Relaxed point defects in Sn2GeSi (I-42d)

Each is one defect in a periodic cell, named by the atoms that it adds and removes. Nearby atoms may have rearranged, and its site needn't be the most stable one. Unless it was free, the lattice is the bulk crystal's, which may come from another functional.

One Sn vacancy (Ge12Si12Sn23, charge -1, atomic moments summing to 0.5 μB), loosely relaxed in r2SCAN:
47
Lattice="3.0347 -9.1042 -6.0695 3.0347 9.1042 -6.0695 9.1042 -3.0347 6.0695" pbc="T T T"
Ge 6.009 -3.072 -9.103
Sn 4.523 -4.683 -7.565
Sn 7.56 -1.503 -7.626
Sn 4.529 1.458 -7.634
Ge 9.042 -3.086 -6.098
Si 12.201 -0.154 -6.134
Si 6.018 -0.041 -6.099
Ge 9.046 2.982 -6.124
Si 5.921 6.154 -6.114
Si 5.892 -6.257 -5.962
Sn 13.863 -4.396 -4.675
Ge 4.417 -7.769 -4.604
Sn 7.455 -4.626 -4.577
Sn 4.526 -1.565 -4.566
Sn 10.642 -1.581 -4.578
Sn 7.496 1.472 -4.568
Sn 4.56 4.55 -4.546
Si 5.949 -9.046 -3.14
Ge 3.083 -6.193 -3.136
Ge 9.076 -6.097 -3.078
Si 12.166 -3.095 -3.108
Ge 9.087 -0.038 -3.072
Si 12.087 3.011 -3.082
Ge 9.062 6.056 -3.082
Si 6.021 -3.069 -3.048
Ge 2.977 -0.007 -3.043
Si 6.03 3.004 -3.036
Sn 7.575 -7.7 -1.585
Sn 10.616 -4.558 -1.564
Sn 4.441 -4.523 -1.571
Sn 10.833 -10.862 -1.542
Sn 7.565 -1.587 -1.542
Sn 1.236 -1.367 -1.523
Sn 4.482 1.539 -1.494
Sn 10.581 1.543 -1.544
Sn 7.574 4.488 -1.531
Ge 12.14 0.003 -0.052
Ge 12.095 -6.128 -0.028
Si 9.093 -3.075 -0.042
Ge 6.069 -0.004 -0.034
Si 9.17 3.097 -0.004
Sn 10.569 -7.67 1.499
Sn 7.551 -4.596 1.454
Sn 4.459 -1.486 1.487
Sn 10.581 -1.524 1.46
Sn 7.642 1.538 1.484
Si 9.084 -0.042 2.992

One interstitial Ge atom (Ge13Si12Sn24, charge -2), loosely relaxed in r2SCAN:
49
Lattice="3.0347 -9.1042 -6.0695 3.0347 9.1042 -6.0695 9.1042 -3.0347 6.0695" pbc="T T T"
Ge 6.183 -3.091 -9.073
Sn 7.66 -1.475 -7.579
Sn 4.613 1.469 -7.613
Sn 4.61 -4.565 -7.533
Ge 9.149 -3.042 -6.05
Si 6.119 -0.012 -6.09
Ge 3.08 3.013 -6.096
Si 6.144 -6.046 -6.036
Ge 3.068 -3.019 -6.035
Ge 14.284 -2.084 -5.073
Sn 4.644 -7.593 -4.571
Sn 7.595 1.505 -4.558
Sn 4.643 4.525 -4.582
Sn 7.607 -4.545 -4.5
Sn 4.645 -1.492 -4.526
Sn 10.738 -1.548 -4.545
Sn 13.663 -4.623 -4.418
Si 6.127 3.03 -3.064
Si 6.109 -9.097 -3.044
Ge 9.131 -6.088 -2.978
Ge 3.153 -6.029 -2.995
Si 12.113 -3.079 -2.968
Si 6.12 -3.009 -3.009
Ge 3.106 0.036 -3.003
Ge 9.165 -0.012 -3.049
Sn 10.637 -10.539 -1.702
Sn 1.541 -1.595 -1.604
Sn 7.579 -7.645 -1.474
Sn 4.578 -4.435 -1.461
Sn 7.634 -1.531 -1.491
Sn 10.701 1.55 -1.548
Sn 4.627 1.608 -1.502
Sn 7.615 4.518 -1.515
Sn 10.589 -4.499 -1.421
Ge 11.228 5.112 -1.082
Si 9.169 -9.164 -0.064
Ge 6.083 -6.038 -0.009
Si 3.006 -2.999 -0.036
Ge 6.096 0.016 0.024
Si 9.189 3.054 -0.03
Si 9.086 -3.026 0.078
Sn 10.653 -7.69 1.473
Sn 4.454 -1.5 1.456
Sn 10.642 -1.508 1.529
Sn 7.663 1.553 1.508
Sn 7.627 -4.587 1.58
Si 9.197 -6.161 2.927
Ge 5.999 -3.013 2.955
Si 9.202 0.077 2.998

One interstitial Ge atom (Ge13Si12Sn24, charge -1, atomic moments summing to 0.4 μB), relaxed in r2SCAN:
49
Lattice="3.0347 -9.1042 -6.0695 3.0347 9.1042 -6.0695 9.1042 -3.0347 6.0695" pbc="T T T"
Ge 6.175 -3.076 -9.067
Sn 4.593 -4.574 -7.557
Sn 7.653 -1.469 -7.57
Sn 4.618 1.497 -7.592
Si 6.132 -6.047 -6.059
Ge 3.068 -3.023 -6.056
Ge 9.151 -3.038 -6.054
Si 6.121 0.004 -6.077
Ge 3.069 3.013 -6.077
Ge 14.311 -2.07 -5.111
Sn 4.634 4.523 -4.565
Sn 4.656 -7.552 -4.539
Sn 7.6 -4.547 -4.525
Sn 4.636 -1.501 -4.546
Sn 10.728 -1.539 -4.549
Sn 7.607 1.506 -4.549
Sn 13.628 -4.651 -4.429
Si 6.108 -9.093 -3.033
Ge 9.131 -6.077 -3.004
Ge 3.154 -6.004 -2.977
Si 12.152 -3.05 -2.981
Si 6.114 -3.017 -3.027
Ge 3.096 0.017 -3.022
Ge 9.165 -0.013 -3.035
Si 6.128 3.024 -3.047
Sn 10.593 -10.506 -1.676
Sn 1.568 -1.61 -1.585
Sn 7.584 -7.616 -1.491
Sn 10.614 -4.507 -1.463
Sn 4.59 -4.427 -1.451
Sn 7.624 -1.543 -1.505
Sn 10.698 1.545 -1.545
Sn 4.605 1.579 -1.509
Sn 7.622 4.516 -1.512
Ge 11.255 5.116 -1.021
Si 9.142 -9.121 -0.046
Ge 6.084 -6.04 -0.009
Si 3.025 -3.007 0.002
Si 9.097 -3.042 0.039
Ge 6.085 -0.003 0.008
Si 9.163 3.023 -0.028
Sn 10.664 -7.669 1.477
Sn 4.48 -1.497 1.49
Sn 10.628 -1.533 1.522
Sn 7.638 1.526 1.504
Sn 7.65 -4.596 1.554
Si 9.204 -6.157 2.942
Ge 6.039 -3.037 2.962
Si 9.182 0.047 2.995

One interstitial Si atom (Ge12Si13Sn24, charge -2), relaxed in r2SCAN:
49
Lattice="3.0347 -9.1042 -6.0695 3.0347 9.1042 -6.0695 9.1042 -3.0347 6.0695" pbc="T T T"
Ge 6.032 -0.028 -11.873
Ge 5.956 3.093 -9.115
Ge 6.043 -3.079 -8.997
Si 9.119 0 -9.046
Sn 7.623 -1.515 -7.556
Sn 4.502 -4.632 -7.531
Sn 4.554 1.507 -7.519
Si 3.947 7.012 -6.428
Si 12.082 -0.227 -6.214
Si 6.189 0.067 -6.106
Si 6.028 -6.105 -6.016
Ge 9.088 -3.048 -5.963
Ge 3.091 3.104 -6.011
Si 5.904 6.076 -5.628
Sn 4.671 -1.434 -4.69
Sn 7.482 -4.569 -4.477
Sn 7.675 1.532 -4.504
Sn 4.585 -7.558 -4.407
Sn 10.608 -1.467 -4.433
Sn 13.516 -4.508 -4.302
Sn 4.605 4.359 -4.232
Ge 3.131 0.172 -3.263
Ge 9.05 -6.12 -3.002
Si 6.014 -2.941 -3.036
Ge 9.113 5.914 -2.999
Si 12.041 -2.99 -2.873
Ge 9.351 0.285 -2.831
Si 6.144 2.864 -2.849
Sn 2.045 -2.074 -2.601
Sn 4.1 -4.1 -1.65
Sn 7.649 -1.446 -1.628
Sn 10.677 -10.795 -1.53
Sn 10.533 -4.541 -1.454
Sn 7.515 -7.625 -1.417
Sn 4.516 1.463 -1.405
Sn 7.579 4.465 -1.379
Sn 11.153 2.137 -1.228
Ge 5.756 -5.955 -0.276
Ge 12.098 -6.088 0.012
Si 9.005 -2.997 -0.045
Ge 6.057 -0.115 0.042
Si 9.137 3.067 0.145
Sn 7.388 -4.563 1.244
Sn 10.484 -7.785 1.288
Sn 10.52 -1.445 1.425
Sn 7.581 1.468 1.549
Sn 4.56 -1.538 1.693
Si 8.988 -6.109 2.514
Si 9.068 -0.053 3.066

One interstitial Si atom (Ge12Si13Sn24, charge -1, atomic moments summing to 0.5 μB), relaxed in r2SCAN:
49
Lattice="3.0347 -9.1042 -6.0695 3.0347 9.1042 -6.0695 9.1042 -3.0347 6.0695" pbc="T T T"
Ge 6.006 0.002 -11.862
Si 9.11 -0.008 -9.068
Ge 5.964 3.094 -9.108
Ge 6.063 -3.063 -9.038
Sn 4.531 -4.627 -7.56
Sn 7.618 -1.509 -7.564
Sn 4.55 1.509 -7.518
Si 3.88 6.992 -6.335
Si 12.072 -0.198 -6.209
Ge 8.855 3.096 -6.249
Si 6.166 0.048 -6.104
Si 6.031 -6.096 -6.02
Ge 9.085 -3.035 -5.976
Ge 3.094 3.1 -6.01
Si 5.914 6.08 -5.714
Sn 4.659 -1.475 -4.677
Sn 7.488 -4.561 -4.491
Sn 7.631 1.5 -4.477
Sn 4.58 -7.544 -4.418
Sn 10.601 -1.461 -4.442
Sn 13.496 -4.502 -4.306
Sn 4.628 4.373 -4.274
Ge 3.167 0.191 -3.275
Ge 9.067 -6.098 -3.018
Si 6.015 -2.966 -3.027
Ge 9.102 5.93 -2.997
Si 12.037 -2.973 -2.88
Si 6.132 2.884 -2.851
Ge 9.333 0.261 -2.829
Sn 1.888 -1.912 -2.533
Sn 4.246 -4.254 -1.565
Sn 7.636 -1.456 -1.62
Sn 10.662 -10.769 -1.538
Sn 7.524 -7.62 -1.472
Sn 10.545 -4.536 -1.461
Sn 4.53 1.474 -1.391
Sn 7.573 4.478 -1.386
Sn 11.113 2.096 -1.238
Si 9.015 -3.005 -0.05
Ge 12.115 -6.096 -0.014
Ge 6.067 -0.108 0.045
Si 9.125 3.077 0.135
Sn 10.522 -7.783 1.277
Sn 7.428 -4.552 1.293
Sn 10.516 -1.45 1.418
Sn 7.592 1.468 1.546
Sn 4.553 -1.545 1.657
Si 8.987 -6.163 2.523
Si 9.077 -0.049 3.063

One interstitial Ge atom (Ge33Si32Sn64, charge +2), relaxed in r2SCAN:
129
Lattice="12.139 12.139 0 -12.139 12.139 0 0 12.139 12.1391" pbc="T T T"
Si 3.026 9.1 0
Ge -0.002 12.129 -0.001
Ge 6.069 12.138 0.011
Si 3.051 15.154 0.011
Sn -1.553 4.551 1.515
Sn -4.515 7.582 1.513
Sn 1.547 7.58 1.515
Sn -7.609 10.621 1.52
Sn -1.554 10.609 1.516
Sn 4.497 10.625 1.509
Sn -4.524 13.634 1.518
Sn 1.555 13.635 1.506
Sn -10.583 13.666 1.519
Sn 7.615 13.667 1.509
Sn -1.554 16.583 1.52
Sn -7.641 16.675 1.522
Sn 4.529 16.683 1.51
Sn -4.641 19.716 1.519
Ge -1.518 19.727 1.49
Sn 1.639 19.721 1.509
Sn -1.55 22.861 1.515
Ge -0.004 3.039 3.032
Si -3.035 6.069 3.03
Si 3.027 6.067 3.031
Ge -6.067 9.102 3.031
Ge -0.001 9.103 3.034
Si -3.034 12.131 3.03
Si 3.032 12.141 3.039
Si -9.091 12.151 3.021
Ge -6.079 15.162 3.02
Ge 6.066 15.175 3.037
Si -3.052 18.194 3.044
Ge 6.026 9.135 3.066
Si 9.075 12.169 3.058
Ge 0.027 15.141 3.063
Si 3.057 18.185 3.052
Ge 0.03 21.274 3.073
Sn -1.519 7.545 4.542
Sn -4.552 10.649 4.548
Sn 1.515 10.651 4.547
Sn 4.549 13.619 4.547
Sn -10.621 16.717 4.549
Sn 7.587 16.724 4.545
Sn 4.563 19.687 4.549
Sn -7.582 13.615 4.56
Sn -1.526 13.599 4.554
Sn -4.582 16.676 4.582
Sn 1.524 16.718 4.559
Sn -7.606 19.674 4.559
Sn -4.565 22.802 4.561
Sn 1.587 22.846 4.615
Sn -1.516 25.769 4.553
Sn -1.528 19.692 4.651
Si -0.003 6.068 6.057
Ge -3.032 9.1 6.06
Ge 3.033 9.109 6.068
Si -6.066 12.134 6.065
Si 0.005 12.14 6.065
Si 6.058 12.147 6.073
Ge -9.103 15.171 6.068
Ge -3.019 15.161 6.081
Ge 3.039 15.171 6.071
Ge 9.094 15.172 6.066
Si -6.075 18.219 6.072
Si 0.019 18.187 6.095
Si 6.064 18.201 6.062
Ge 3.053 21.227 6.088
Ge -3.065 21.275 6.105
Si -0.015 24.286 6.075
Sn -1.486 10.622 7.566
Sn -4.593 13.647 7.585
Sn 1.479 13.654 7.582
Sn -7.545 16.675 7.58
Sn -1.486 16.682 7.599
Sn 4.586 16.687 7.582
Sn -10.656 19.713 7.568
Sn -4.596 19.714 7.602
Sn 1.483 19.723 7.601
Sn 7.54 19.726 7.563
Sn -7.553 22.754 7.583
Sn -1.475 22.763 7.602
Sn 4.594 22.765 7.59
Sn -4.59 25.79 7.585
Sn 1.492 25.784 7.584
Sn -1.476 28.816 7.563
Si 0.025 9.129 9.073
Ge -3.022 12.143 9.094
Ge 3.038 12.147 9.091
Si -6.065 15.17 9.103
Si 0.007 15.175 9.102
Si 6.062 15.168 9.096
Ge -9.087 18.227 9.084
Ge -3.036 18.208 9.108
Ge 3.031 18.199 9.1
Ge 9.068 18.174 9.059
Si -0.002 21.24 9.111
Si 6.064 21.23 9.097
Si -6.069 21.251 9.104
Ge -3.044 24.278 9.103
Ge 3.032 24.271 9.106
Si -0.013 27.296 9.087
Sn -1.523 31.885 10.506
Sn -1.523 13.702 10.612
Sn -4.552 16.649 10.618
Sn 1.515 16.653 10.621
Sn -7.573 19.753 10.617
Sn -1.519 19.754 10.625
Sn 4.532 19.759 10.61
Sn -10.611 22.729 10.606
Sn -4.55 22.719 10.622
Sn 1.516 22.717 10.62
Sn 7.552 22.751 10.578
Sn -7.589 25.825 10.618
Sn -1.513 25.81 10.615
Sn 4.559 25.816 10.611
Sn 1.584 28.722 10.553
Sn -4.564 28.779 10.609
Ge 0.03 12.169 12.106
Si -3.035 15.179 12.138
Si 3.031 15.171 12.13
Ge -6.063 18.208 12.137
Ge 0.001 18.207 12.137
Ge 6.027 18.175 12.104
Si -3.037 21.242 12.137
Si 9.089 21.241 12.133
Si -9.082 21.269 12.113
Ge -6.071 24.277 12.129
Si -3.063 27.282 12.112
Ge 0.04 30.294 12.088

One interstitial Si atom (Ge32Si33Sn64, charge +2), loosely relaxed in r2SCAN:
129
Lattice="12.139 12.139 0 -12.139 12.139 0 0 12.139 12.1391" pbc="T T T"
Si -3.039 9.114 0.005
Ge -6.067 12.143 0.003
Ge -0.002 12.14 0.002
Si -3.04 15.177 0.004
Si 3.023 15.173 0.004
Ge -0.005 18.205 0.004
Ge 6.061 18.216 0.014
Si 3.036 21.242 0.013
Sn -1.553 4.65 1.52
Sn -4.527 7.601 1.515
Sn 1.551 7.601 1.524
Sn -7.611 10.615 1.515
Sn -1.558 10.626 1.52
Sn 4.491 10.609 1.527
Sn -10.509 13.639 1.501
Sn 7.498 13.648 1.523
Ge 10.624 13.648 1.472
Sn -4.517 13.655 1.518
Sn 1.543 13.653 1.519
Sn -7.614 16.693 1.526
Sn -1.556 16.684 1.52
Sn 4.497 16.696 1.512
Sn -4.524 19.711 1.523
Sn 1.557 19.708 1.51
Sn -1.537 22.662 1.507
Si 3.043 6.086 3.025
Ge -0.008 9.113 3.036
Ge 6.054 9.095 3.023
Si -3.039 12.144 3.036
Si 3.024 12.142 3.038
Ge -6.071 15.174 3.036
Ge -0.004 15.177 3.038
Si -3.038 18.203 3.035
Si 3.033 18.213 3.043
Ge 6.064 21.247 3.045
Si -3.049 24.26 3.042
Ge -12.11 15.201 3.071
Ge 6.027 15.208 3.07
Si 9.073 18.24 3.062
Ge 0.028 21.213 3.065
Si 3.052 24.253 3.053
Sn -7.584 13.621 4.55
Sn -1.521 13.62 4.547
Sn -1.518 7.564 4.557
Sn -4.555 10.66 4.551
Sn 1.511 10.655 4.555
Sn 4.532 13.609 4.563
Sn -4.557 16.722 4.553
Sn 1.513 16.725 4.55
Sn 7.573 16.737 4.566
Sn -10.558 16.78 4.617
Sn -7.59 19.69 4.566
Sn -1.531 19.673 4.558
Sn 4.548 19.69 4.553
Sn -4.586 22.748 4.585
Sn 1.523 22.787 4.566
Sn -1.53 25.761 4.647
Ge 3.03 9.111 6.074
Si -0.007 12.146 6.065
Si 6.06 12.152 6.078
Ge -3.036 15.175 6.065
Ge 3.034 15.186 6.071
Ge 9.075 15.206 6.105
Si -6.073 18.207 6.07
Si 0.002 18.213 6.069
Si 6.058 18.221 6.078
Si 12.123 18.224 6.083
Ge -3.024 21.233 6.086
Ge 3.038 21.24 6.078
Ge 9.093 21.246 6.069
Si 0.015 24.258 6.097
Si 6.058 24.275 6.066
Ge 3.045 27.299 6.089
Sn -1.479 10.612 7.567
Sn -4.603 13.661 7.567
Sn 1.486 13.651 7.572
Sn -7.554 16.7 7.592
Sn -1.49 16.695 7.572
Sn 4.586 16.691 7.588
Sn -10.652 19.729 7.595
Sn -4.602 19.721 7.591
Sn 1.476 19.725 7.588
Sn 7.55 19.724 7.59
Sn -7.556 22.754 7.592
Sn -1.489 22.755 7.603
Sn 4.584 22.758 7.587
Sn -4.597 25.788 7.606
Sn 1.478 25.793 7.605
Sn -1.477 28.835 7.604
Ge 3.035 12.161 9.104
Si 0.025 15.202 9.078
Si 6.069 15.187 9.108
Ge -3.026 18.218 9.099
Ge 3.036 18.219 9.097
Ge 9.095 18.211 9.106
Si -6.072 21.246 9.11
Si 0.003 21.246 9.107
Si 6.059 21.238 9.1
Si 12.126 21.246 9.103
Ge 9.063 24.244 9.064
Ge -3.039 24.281 9.114
Ge 3.027 24.271 9.104
Si -0.006 27.312 9.114
Si 6.057 27.304 9.099
Ge 3.024 30.345 9.111
Sn -1.512 13.667 10.513
Sn -4.594 16.687 10.58
Sn 1.525 16.665 10.612
Sn -7.594 19.759 10.615
Sn -1.528 19.776 10.618
Sn 4.548 19.758 10.623
Sn -10.606 22.704 10.605
Sn -4.556 22.722 10.625
Sn 1.511 22.723 10.625
Sn 7.57 22.711 10.614
Sn -7.574 25.829 10.62
Sn -1.523 25.828 10.631
Sn 4.527 25.832 10.613
Sn -4.551 28.793 10.627
Sn 1.511 28.789 10.626
Sn -1.513 31.885 10.615
Si 3.052 15.2 12.118
Ge 0.024 18.242 12.112
Ge 6.067 18.211 12.136
Si 3.027 21.243 12.133
Si 9.078 21.218 12.113
Ge 6.022 24.247 12.109
Si -12.132 24.263 12.123
Si 9.09 27.31 12.132

One interstitial Sn atom (Ge32Si32Sn65, charge +2), relaxed in r2SCAN:
129
Lattice="12.139 12.139 0 -12.139 12.139 0 0 12.139 12.1391" pbc="T T T"
Ge 6.07 12.145 0.007
Si 3.067 15.149 0.007
Sn -1.547 4.552 1.513
Sn -4.507 7.586 1.51
Sn 1.554 7.584 1.513
Sn -7.6 10.629 1.517
Sn -1.547 10.613 1.514
Sn 4.504 10.627 1.505
Sn -4.52 13.636 1.516
Sn 1.564 13.637 1.502
Sn -10.574 13.672 1.519
Sn 7.62 13.67 1.506
Sn -1.552 16.556 1.516
Sn -7.635 16.677 1.521
Sn 4.537 16.685 1.507
Sn -4.66 19.718 1.518
Sn -1.484 19.724 1.51
Sn 1.675 19.725 1.503
Sn -1.548 22.892 1.512
Ge 0.003 3.043 3.031
Si -3.028 6.072 3.029
Si 3.034 6.07 3.028
Ge -6.059 9.107 3.027
Ge 0.005 9.106 3.033
Si -3.03 12.134 3.026
Si 3.04 12.143 3.034
Si -9.076 12.163 3.019
Ge -6.079 15.159 3.017
Ge 6.072 15.176 3.037
Ge 6.024 9.138 3.067
Si 9.078 12.18 3.063
Ge 0.032 15.134 3.061
Si -3.097 18.149 3.086
Si 3.07 18.185 3.054
Ge 0.082 21.329 3.124
Sn -1.512 7.547 4.543
Sn -4.546 10.654 4.546
Sn 1.522 10.654 4.545
Sn 4.552 13.621 4.546
Sn -10.612 16.721 4.548
Sn 7.595 16.726 4.544
Sn 4.572 19.693 4.548
Sn -7.573 13.62 4.558
Sn -1.524 13.599 4.553
Sn -4.603 16.649 4.608
Sn 1.524 16.722 4.553
Sn -7.602 19.674 4.557
Sn -4.56 22.803 4.556
Sn 1.627 22.88 4.645
Sn -1.505 25.773 4.554
Sn -1.532 19.691 4.68
Si 0.006 6.07 6.056
Ge -3.028 9.103 6.058
Ge 3.041 9.113 6.065
Si -6.059 12.138 6.063
Si 0.008 12.141 6.062
Si 6.065 12.149 6.07
Ge -9.095 15.176 6.063
Ge -3.014 15.155 6.087
Ge 3.038 15.174 6.069
Ge 9.104 15.174 6.066
Si -6.074 18.222 6.074
Si 0.027 18.188 6.101
Si 6.071 18.205 6.061
Ge 3.07 21.233 6.093
Ge -3.064 21.286 6.113
Si -0.005 24.296 6.081
Sn -1.483 10.625 7.563
Sn -4.588 13.649 7.584
Sn 1.481 13.654 7.581
Sn -7.537 16.677 7.576
Sn -1.484 16.684 7.599
Sn 4.589 16.691 7.579
Sn -10.647 19.717 7.565
Sn -4.592 19.714 7.6
Sn 1.492 19.729 7.599
Sn 7.544 19.73 7.562
Sn -7.548 22.759 7.581
Sn -1.466 22.77 7.602
Sn 4.601 22.771 7.589
Sn -4.584 25.793 7.583
Sn 1.502 25.79 7.581
Sn -1.466 28.819 7.561
Si 0.032 9.133 9.063
Ge 3.042 12.149 9.092
Ge -3.017 12.151 9.086
Si -6.057 15.174 9.1
Si 0.01 15.177 9.101
Si 6.067 15.173 9.093
Ge -9.073 18.232 9.074
Ge -3.032 18.211 9.107
Ge 3.036 18.205 9.1
Ge 9.071 18.174 9.05
Si 0.005 21.244 9.107
Si 6.063 21.237 9.088
Si -6.063 21.255 9.099
Ge -3.037 24.283 9.102
Ge 3.038 24.277 9.106
Si -0.003 27.294 9.078
Sn 1.625 28.693 10.521
Sn -1.52 31.89 10.482
Sn -1.52 13.705 10.609
Sn -4.547 16.65 10.616
Sn 1.52 16.654 10.619
Sn -7.562 19.756 10.612
Sn -1.512 19.758 10.62
Sn 4.537 19.767 10.606
Sn -10.61 22.73 10.604
Sn -4.544 22.721 10.618
Sn 1.523 22.721 10.617
Sn 7.533 22.776 10.552
Sn -7.583 25.83 10.616
Sn -1.503 25.814 10.61
Sn 4.569 25.819 10.607
Sn -4.558 28.785 10.608
Ge 0.093 30.245 12.032
Ge 0.04 12.18 12.103
Si -3.03 15.181 12.136
Si 3.038 15.176 12.129
Ge -6.055 18.211 12.135
Ge 0.006 18.21 12.136
Ge 6.024 18.177 12.099
Si -3.029 21.247 12.133
Si 3.031 21.244 12.136
Si -9.066 21.278 12.106
Si 9.051 21.286 12.091
Ge -6.065 24.282 12.124
Ge 0.004 24.272 12.135
Si -3.063 27.275 12.103

One interstitial Ge atom (Ge13Si12Sn24, charge -4), loosely relaxed in r2SCAN:
49
Lattice="3.0356 -9.1068 -6.0672 3.0356 9.1068 -6.0672 9.1068 -3.0356 6.0672" pbc="T T T"
Ge 6.134 -3.149 -9.107
Si 9.105 -0.074 -9.028
Ge 6.026 2.846 -9.002
Sn 4.57 -4.653 -7.573
Sn 7.46 -1.474 -7.509
Sn 4.247 1.542 -7.356
Ge 3.079 -3.07 -6.07
Si 5.915 0.027 -6.074
Si 6.099 -6.132 -6.035
Ge 9.033 -2.961 -6.005
Si 12.155 -0.042 -6.002
Ge 3.066 9.033 -6.013
Ge 9.114 3.048 -5.944
Si 6.121 5.97 -5.88
Sn 4.512 4.329 -4.628
Sn 4.627 -7.648 -4.486
Sn 7.524 -4.569 -4.48
Sn 13.654 -4.649 -4.492
Sn 4.576 -1.553 -4.459
Sn 7.458 1.462 -4.521
Sn 10.649 -1.501 -4.435
Si 6.009 -3.113 -2.957
Si 12.155 -3.083 -3.032
Si 6.058 3.052 -2.976
Ge 9.181 5.968 -2.955
Ge 9.023 -6.115 -2.936
Ge 3.016 -0.051 -2.937
Ge 9.076 0.036 -2.889
Sn 9.833 2.61 -2.45
Sn 10.626 -4.55 -1.504
Sn 7.563 -1.61 -1.465
Sn 4.608 1.495 -1.461
Sn 10.657 -10.632 -1.442
Sn 7.529 -7.673 -1.391
Sn 4.492 -4.619 -1.443
Sn 1.638 -1.64 -1.359
Sn 7.548 4.484 -1.325
Ge 12.471 1.082 -1.091
Ge 10.204 0.615 -0.387
Si 9.256 -2.93 -0.014
Ge 6.087 -0.037 0.095
Si 9.166 2.84 0.117
Sn 10.893 -1.414 1.413
Sn 7.852 -4.488 1.481
Sn 10.697 -7.669 1.553
Sn 4.573 -1.588 1.641
Sn 7.597 1.468 1.687
Si 9.167 -0.136 3.039
Si 9.306 -6.131 3.093

One interstitial Ge atom (Ge13Si12Sn24, charge -3, atomic moments summing to 0.5 μB), loosely relaxed in r2SCAN:
49
Lattice="3.0356 -9.1068 -6.0672 3.0356 9.1068 -6.0672 9.1068 -3.0356 6.0672" pbc="T T T"
Ge 6.107 -3.145 -9.109
Si 9.118 -0.075 -9.025
Ge 6.075 2.864 -9.014
Sn 4.564 -4.656 -7.565
Sn 7.472 -1.481 -7.528
Sn 4.331 1.545 -7.395
Ge 3.084 -3.065 -6.065
Si 6.101 -6.13 -6.033
Ge 9.017 -2.962 -5.98
Si 5.954 0.008 -6.043
Si 12.159 -0.039 -5.993
Ge 3.068 9.031 -6.016
Ge 9.141 3.059 -5.935
Si 6.131 5.995 -5.899
Sn 4.505 4.387 -4.648
Sn 4.64 -7.658 -4.492
Sn 7.535 -4.594 -4.465
Sn 13.628 -4.649 -4.514
Sn 4.585 -1.565 -4.451
Sn 7.498 1.485 -4.505
Sn 10.66 -1.508 -4.438
Si 6.019 -3.125 -2.96
Si 12.17 -3.082 -3.022
Ge 3.022 -0.054 -2.951
Si 6.014 3.037 -3.004
Ge 9.197 5.975 -2.978
Ge 9.047 -6.121 -2.912
Ge 9.068 -0.014 -2.876
Sn 9.812 2.618 -2.448
Sn 10.635 -4.534 -1.489
Sn 7.545 -1.633 -1.451
Sn 4.593 1.491 -1.462
Sn 10.648 -10.633 -1.434
Sn 7.535 -7.67 -1.385
Sn 4.515 -4.612 -1.432
Sn 1.638 -1.627 -1.379
Sn 7.502 4.536 -1.396
Ge 12.428 1.019 -1.065
Ge 10.089 0.6 -0.437
Si 9.266 -2.91 0.002
Ge 6.083 -0.034 0.09
Si 9.039 2.905 0.099
Sn 10.9 -1.388 1.434
Sn 7.899 -4.498 1.497
Sn 10.715 -7.673 1.55
Sn 4.578 -1.583 1.636
Sn 7.587 1.445 1.701
Si 9.32 -6.185 3.132
Si 9.163 -0.142 3.057

One interstitial Ge atom (Ge13Si12Sn24, charge -5, atomic moments summing to 0.5 μB), relaxed in r2SCAN:
49
Lattice="3.0356 -9.1068 -6.0672 3.0356 9.1068 -6.0672 9.1068 -3.0356 6.0672" pbc="T T T"
Ge 6.129 -3.145 -9.118
Si 9.119 -0.076 -9.027
Ge 5.949 2.8 -8.938
Sn 4.573 -4.642 -7.561
Sn 7.466 -1.475 -7.517
Sn 4.091 1.532 -7.242
Si 5.887 0.016 -6.099
Si 6.096 -6.136 -6.02
Ge 3.066 -3.087 -6.047
Ge 9.024 -2.983 -6.007
Si 12.14 -0.055 -5.984
Ge 3.096 9.042 -6.008
Ge 9.152 3.058 -5.893
Si 6.079 5.935 -5.87
Sn 4.425 4.269 -4.631
Sn 13.659 -4.653 -4.527
Sn 7.513 -4.578 -4.455
Sn 4.586 -1.565 -4.457
Sn 7.452 1.418 -4.523
Sn 4.619 -7.625 -4.446
Sn 10.644 -1.548 -4.423
Si 12.172 -3.105 -3.024
Si 6.068 3.037 -2.992
Ge 9.217 5.96 -2.955
Ge 9.04 -6.117 -2.926
Si 5.968 -3.15 -2.934
Ge 3.059 -0.026 -2.94
Ge 9.095 -0.008 -2.887
Sn 9.828 2.61 -2.566
Sn 10.637 -4.541 -1.49
Sn 7.531 -1.621 -1.481
Sn 10.667 -10.619 -1.422
Sn 7.534 -7.667 -1.381
Sn 4.464 -4.664 -1.411
Sn 1.664 -1.618 -1.375
Sn 4.63 1.506 -1.435
Sn 7.563 4.48 -1.345
Ge 12.445 1.188 -1.161
Ge 10.171 0.579 -0.499
Si 9.342 -2.82 -0.037
Si 9.166 2.839 0.048
Ge 6.08 -0.055 0.128
Sn 7.936 -4.398 1.433
Sn 10.998 -1.316 1.428
Sn 10.677 -7.682 1.582
Sn 4.556 -1.629 1.65
Sn 7.625 1.479 1.682
Si 9.318 -6.055 3.05
Si 9.182 -0.134 3.054
